Relaxed surfaces of SrSnO2 (Pmmn)

Miller indices refer to the conventional cell with roughly a = 3.8 Å, b = 6.2 Å, c = 7.6 Å. A slab's termination, or an adsorbate's site, needn't be the most stable one. Unless it was free, the lattice is the bulk crystal's, which may come from another functional.

A (001) slab (8 O, 4 Sn and 4 Sr atoms), relaxed in r2SCAN+rVV10:
16
Lattice="3.6947 0 0 0 6.1041 0 0 0 27.989" pbc="T T F"
Sn 0.924 1.526 7.684
O 0.924 0.078 9.028
O 0.924 2.974 9.028
Sr 2.771 4.578 9.544
Sr 0.924 1.526 11.166
O 2.771 3.138 11.671
O 2.771 6.018 11.671
Sn 2.771 4.578 13.016
Sn 0.924 1.526 14.973
O 0.924 0.086 16.318
O 0.924 2.966 16.318
Sr 2.771 4.578 16.823
Sr 0.924 1.526 18.445
O 2.771 3.13 18.961
O 2.771 6.026 18.961
Sn 2.771 4.578 20.305

A (001) slab with CO added as an adsorbate (1 C, 17 O, 8 Sn and 8 Sr atoms), relaxed in r2SCAN+rVV10 with the first 16 atoms held:
34
Lattice="3.6947 6.1041 0 -3.6947 6.1041 0 0 0 27.989" pbc="T T F"
Sn 0.924 1.526 6.434
Sn 0.924 7.63 6.434
O 0.924 2.974 7.778
O -2.771 6.182 7.778
O 0.924 6.182 7.778
O 0.924 9.078 7.778
Sr -0.924 4.578 8.294
Sr 2.771 4.578 8.294
Sr 0.924 1.526 9.916
Sr 0.924 7.63 9.916
O -0.924 3.138 10.421
O -0.924 6.018 10.421
O 2.771 6.018 10.421
O -0.924 9.242 10.421
Sn -0.924 4.578 11.766
Sn 2.771 4.578 11.766
Sn 0.91 1.52 13.739
Sn 0.913 7.624 13.708
O 0.892 2.96 15.082
O -2.802 6.183 15.081
O 0.892 6.184 15.053
O 0.892 9.063 15.053
Sr -0.95 4.571 15.564
Sr 2.744 4.572 15.564
Sr 0.863 1.52 17.227
Sr 0.862 7.623 17.176
O -0.991 3.128 17.707
O -0.962 6.014 17.706
O 2.705 6.015 17.707
O -0.96 9.233 17.707
Sn -1.225 4.574 19.03
Sn 2.474 4.569 19.031
C 0.729 1.519 20.26
O 0.577 1.522 21.376

A (001) slab with CO added as an adsorbate (1 C, 17 O, 8 Sn and 8 Sr atoms), relaxed in r2SCAN+rVV10 with the first 16 atoms held:
34
Lattice="3.6947 6.1041 0 -3.6947 6.1041 0 0 0 27.989" pbc="T T F"
Sn 0.924 1.526 6.434
Sn 0.924 7.63 6.434
O 0.924 2.974 7.778
O -2.771 6.182 7.778
O 0.924 6.182 7.778
O 0.924 9.078 7.778
Sr -0.924 4.578 8.294
Sr 2.771 4.578 8.294
Sr 0.924 1.526 9.916
Sr 0.924 7.63 9.916
O -0.924 3.138 10.421
O -0.924 6.018 10.421
O 2.771 6.018 10.421
O -0.924 9.242 10.421
Sn -0.924 4.578 11.766
Sn 2.771 4.578 11.766
Sn 0.912 1.528 13.736
Sn 0.91 7.632 13.718
O 0.888 2.968 15.079
O -2.807 6.193 15.08
O 0.885 6.193 15.064
O 0.885 9.072 15.062
Sr -0.957 4.579 15.57
Sr 2.738 4.582 15.571
Sr 0.859 1.529 17.217
Sr 0.857 7.632 17.186
O -0.987 3.134 17.705
O -0.974 6.024 17.716
O 2.71 6.028 17.709
O -0.974 9.242 17.713
Sn -1.205 4.575 19.038
Sn 2.489 4.584 19.038
O 0.727 1.536 20.212
C 0.45 1.439 21.302

A (001) slab with CO added as an adsorbate (1 C, 17 O, 8 Sn and 8 Sr atoms), relaxed in r2SCAN+rVV10 with the first 16 atoms held:
34
Lattice="3.6947 6.1041 0 -3.6947 6.1041 0 0 0 27.989" pbc="T T F"
Sn 0.924 1.526 6.434
Sn 0.924 7.63 6.434
O 0.924 2.974 7.778
O -2.771 6.182 7.778
O 0.924 6.182 7.778
O 0.924 9.078 7.778
Sr -0.924 4.578 8.294
Sr 2.771 4.578 8.294
Sr 0.924 1.526 9.916
Sr 0.924 7.63 9.916
O -0.924 3.138 10.421
O -0.924 6.018 10.421
O 2.771 6.018 10.421
O -0.924 9.242 10.421
Sn -0.924 4.578 11.766
Sn 2.771 4.578 11.766
Sn -2.758 7.646 13.713
Sn 0.932 7.649 13.714
O 0.956 2.987 15.054
O -2.739 6.21 15.061
O 0.956 6.203 15.053
O 0.956 9.084 15.062
Sr -0.892 4.595 15.564
Sr -0.894 10.699 15.561
Sr 0.96 7.614 17.185
Sr -2.736 7.681 17.185
O -0.904 3.14 17.705
O -0.905 6.053 17.704
O 2.823 6.051 17.704
O -0.873 9.243 17.704
Sn -1.138 4.596 19.018
Sn -0.605 10.699 19.009
C 0.987 4.612 20.409
O 0.986 4.633 21.564

A (001) slab (16 O, 8 Sn and 8 Sr atoms), relaxed in r2SCAN+rVV10 with the first 16 atoms held:
32
Lattice="3.6947 6.1041 0 -3.6947 6.1041 0 0 0 27.989" pbc="T T F"
Sn 0.924 1.526 6.434
Sn 0.924 7.63 6.434
O 0.924 2.974 7.778
O -2.771 6.182 7.778
O 0.924 6.182 7.778
O 0.924 9.078 7.778
Sr -0.924 4.578 8.294
Sr 2.771 4.578 8.294
Sr 0.924 1.526 9.916
Sr 0.924 7.63 9.916
O -0.924 3.138 10.421
O -0.924 6.018 10.421
O 2.771 6.018 10.421
O -0.924 9.242 10.421
Sn -0.924 4.578 11.766
Sn 2.771 4.578 11.766
Sn 0.905 1.532 13.722
Sn 0.905 7.636 13.722
O 0.883 2.971 15.067
O -2.812 6.197 15.067
O 0.883 6.197 15.068
O 0.883 9.075 15.067
Sr -0.96 4.584 15.57
Sr 2.735 4.584 15.571
Sr 0.851 1.533 17.194
Sr 0.851 7.636 17.196
O -0.986 3.139 17.712
O -0.986 6.03 17.711
O 2.709 6.03 17.712
O -0.986 9.243 17.712
Sn -1.26 4.585 19.033
Sn 2.436 4.584 19.034

A (001) slab (16 O, 8 Sn and 8 Sr atoms), relaxed in HSE06+D4 with the first 16 atoms held:
32
Lattice="3.6947 6.1041 0 -3.6947 6.1041 0 0 0 27.989" pbc="T T F"
Sn 0.924 1.526 6.434
Sn 0.924 7.63 6.434
O 0.924 2.974 7.778
O -2.771 6.182 7.778
O 0.924 6.182 7.778
O 0.924 9.078 7.778
Sr -0.924 4.578 8.294
Sr 2.771 4.578 8.294
Sr 0.924 1.526 9.916
Sr 0.924 7.63 9.916
O -0.924 3.138 10.421
O -0.924 6.018 10.421
O 2.771 6.018 10.421
O -0.924 9.242 10.421
Sn -0.924 4.578 11.766
Sn 2.771 4.578 11.766
Sn 0.924 1.526 13.733
Sn 0.924 7.63 13.733
O 0.924 2.964 15.067
O -2.771 6.192 15.067
O 0.924 6.192 15.067
O 0.924 9.068 15.067
Sr -0.924 4.578 15.583
Sr 2.771 4.578 15.583
Sr 0.924 1.526 17.191
Sr 0.924 7.63 17.191
O -0.924 3.132 17.72
O -0.924 6.024 17.72
O 2.771 6.024 17.72
O -0.924 9.236 17.72
Sn -0.924 4.578 19.057
Sn 2.771 4.578 19.057

A (001) slab with CO added as an adsorbate (1 C, 17 O, 8 Sn and 8 Sr atoms), relaxed in HSE06+D4 with the first 16 atoms held:
34
Lattice="3.6947 6.1041 0 -3.6947 6.1041 0 0 0 27.989" pbc="T T F"
Sn 0.924 1.526 6.434
Sn 0.924 7.63 6.434
O 0.924 2.974 7.778
O -2.771 6.182 7.778
O 0.924 6.182 7.778
O 0.924 9.078 7.778
Sr -0.924 4.578 8.294
Sr 2.771 4.578 8.294
Sr 0.924 1.526 9.916
Sr 0.924 7.63 9.916
O -0.924 3.138 10.421
O -0.924 6.018 10.421
O 2.771 6.018 10.421
O -0.924 9.242 10.421
Sn -0.924 4.578 11.766
Sn 2.771 4.578 11.766
Sn 0.922 7.625 13.72
Sn -2.773 7.625 13.751
O 0.904 2.96 15.081
O -2.791 6.188 15.082
O 0.904 6.188 15.053
O 0.903 9.064 15.053
Sr -0.937 4.573 15.57
Sr 2.758 4.574 15.57
Sr 0.869 1.521 17.224
Sr 0.869 7.626 17.173
O -0.978 3.132 17.718
O -0.95 6.013 17.714
O 2.717 6.015 17.718
O -0.95 9.238 17.714
Sn -1.272 4.578 19.017
Sn 2.423 4.569 19.017
C 0.721 1.521 20.355
O 0.535 1.521 21.46
